Relaxed structures: Fe11Si

In Fe11Si, one Fe atom in 33 (site 1 of 5) was replaced by Co or Os. All runs used one cell of 36 atoms, in which the atoms and the lattice relaxed.

Fe11Si (C2/m), spin-polarized, relaxed in r2SCAN:
{"group": "C2/m", "cell": {"a": 4.029, "b": 12.114, "c": 5.695, "beta": 90.04}, "sites": [["Fe", "2a", 0, 0, 0], ["Fe", "4g", 0, 0.3336, 0], ["Fe", "4h", 0, 0.336, 0.5], ["Fe", "4i", 0.0001, 0.5, 0.7526], ["Fe", "8j", 0.0001, 0.167, 0.7486], ["Si", "2c", 0, 0, 0.5]]}

Fe11Si (C2/m), spin-polarized, relaxed in PBEsol:
{"group": "C2/m", "cell": {"a": 3.929, "b": 11.806, "c": 5.58, "beta": 90.01}, "sites": [["Fe", "2a", 0, 0, 0], ["Fe", "4g", 0, 0.3336, 0], ["Fe", "4h", 0, 0.3353, 0.5], ["Fe", "4i", 0, 0.5, 0.2491], ["Fe", "8j", 0, 0.1679, 0.7503], ["Si", "2c", 0, 0, 0.5]]}

Fe11Si (C2/m), spin-polarized, relaxed in r2SCAN+rVV10:
{"group": "C2/m", "cell": {"a": 4.013, "b": 12.069, "c": 5.679, "beta": 90.03}, "sites": [["Fe", "2a", 0, 0, 0], ["Fe", "4g", 0, 0.3336, 0], ["Fe", "4h", 0, 0.3359, 0.5], ["Fe", "4i", 0.0001, 0.5, 0.7526], ["Fe", "8j", 0.0001, 0.167, 0.7487], ["Si", "2c", 0, 0, 0.5]]}

Co substituting for Fe (site 1 of 5) in Fe11Si (C2/m), 1 in 33, spin-polarized, relaxed in r2SCAN:
{"group": "C2/m", "cell": {"a": 12.081, "b": 12.09, "c": 6.974, "beta": 125.23}, "sites": [["Co", "2a", 0, 0, 0], ["Fe", "4g", 0, 0.3332, 0], ["Fe", "4h", 0, 0.1637, 0.5], ["Fe", "4i", 0.0816, 0.5, 0.2465], ["Fe", "4i", 0.0828, 0, 0.7536], ["Fe", "4i", 0.1672, 0.5, 0.0005], ["Fe", "4i", 0.2477, 0, 0.2469], ["Fe", "8j", 0.0831, 0.333, 0.7487], ["Fe", "8j", 0.0836, 0.1656, 0.2506], ["Fe", "8j", 0.1665, 0.3361, 0.4994], ["Fe", "8j", 0.1669, 0.1668, 0.0002], ["Fe", "8j", 0.2497, 0.1676, 0.7494], ["Si", "2d", 0, 0.5, 0.5], ["Si", "4i", 0.1696, 0, 0.5081]]}

Co substituting for Fe (site 1 of 5) in Fe11Si (C2/m), 1 in 33, spin-polarized, relaxed in PBEsol:
{"group": "C2/m", "cell": {"a": 11.788, "b": 11.8, "c": 6.836, "beta": 125.09}, "sites": [["Co", "2a", 0, 0, 0], ["Fe", "4g", 0, 0.3334, 0], ["Fe", "4h", 0, 0.1649, 0.5], ["Fe", "4i", 0.0826, 0.5, 0.2488], ["Fe", "4i", 0.0828, 0, 0.7507], ["Fe", "4i", 0.1669, 0.5, 0.0004], ["Fe", "4i", 0.2493, 0, 0.2493], ["Fe", "8j", 0.0832, 0.1673, 0.2496], ["Fe", "8j", 0.0835, 0.3321, 0.7505], ["Fe", "8j", 0.1666, 0.3354, 0.4999], ["Fe", "8j", 0.1666, 0.1664, 0.9999], ["Fe", "8j", 0.2498, 0.3319, 0.2494], ["Si", "2d", 0, 0.5, 0.5], ["Si", "4i", 0.1683, 0, 0.5039]]}

Os substituting for Fe (site 1 of 5) in Fe11Si (C2/m), 1 in 33, spin-polarized, relaxed in r2SCAN:
{"group": "C2/m", "cell": {"a": 12.106, "b": 12.182, "c": 6.99, "beta": 125.06}, "sites": [["Fe", "4g", 0, 0.3347, 0], ["Fe", "4h", 0, 0.1649, 0.5], ["Fe", "4i", 0.0834, 0.5, 0.9181], ["Fe", "4i", 0.0871, 0, 0.4262], ["Fe", "4i", 0.1652, 0.5, 0.3306], ["Fe", "4i", 0.2465, 0.5, 0.7411], ["Fe", "8j", 0.0829, 0.333, 0.4163], ["Fe", "8j", 0.0848, 0.1709, 0.9155], ["Fe", "8j", 0.1669, 0.3366, 0.832], ["Fe", "8j", 0.1669, 0.1668, 0.3349], ["Fe", "8j", 0.2495, 0.1663, 0.7512], ["Os", "2a", 0, 0, 0], ["Si", "2d", 0, 0.5, 0.5], ["Si", "4i", 0.1648, 0, 0.8411]]}

Os substituting for Fe (site 1 of 5) in Fe11Si (C2/m), 1 in 33, spin-polarized, relaxed in PBEsol:
{"group": "C2/m", "cell": {"a": 11.818, "b": 11.838, "c": 6.851, "beta": 125.08}, "sites": [["Fe", "4g", 0, 0.3346, 0], ["Fe", "4h", 0, 0.1661, 0.5], ["Fe", "4i", 0.083, 0.5, 0.2499], ["Fe", "4i", 0.0849, 0, 0.7464], ["Fe", "4i", 0.166, 0.5, 0.0011], ["Fe", "4i", 0.2471, 0.5, 0.7501], ["Fe", "8j", 0.0842, 0.3326, 0.7515], ["Fe", "8j", 0.0846, 0.1708, 0.2534], ["Fe", "8j", 0.166, 0.3355, 0.4998], ["Fe", "8j", 0.1664, 0.1669, 0.9994], ["Fe", "8j", 0.2499, 0.1677, 0.7504], ["Os", "2a", 0, 0, 0], ["Si", "2d", 0, 0.5, 0.5], ["Si", "4i", 0.1678, 0, 0.498]]}

Os substituting for Fe (site 1 of 5) in Fe11Si (C2/m), 1 in 33, spin-polarized, relaxed in r2SCAN+rVV10:
{"group": "C2/m", "cell": {"a": 12.062, "b": 12.139, "c": 6.965, "beta": 125.05}, "sites": [["Fe", "4g", 0, 0.3346, 0], ["Fe", "4h", 0, 0.165, 0.5], ["Fe", "4i", 0.0833, 0.5, 0.918], ["Fe", "4i", 0.087, 0, 0.4261], ["Fe", "4i", 0.1652, 0.5, 0.3306], ["Fe", "4i", 0.2465, 0.5, 0.7411], ["Fe", "8j", 0.083, 0.3331, 0.4163], ["Fe", "8j", 0.0849, 0.1709, 0.9155], ["Fe", "8j", 0.1668, 0.1668, 0.3348], ["Fe", "8j", 0.1668, 0.3366, 0.832], ["Fe", "8j", 0.2495, 0.1663, 0.7511], ["Os", "2a", 0, 0, 0], ["Si", "2d", 0, 0.5, 0.5], ["Si", "4i", 0.165, 0, 0.841]]}
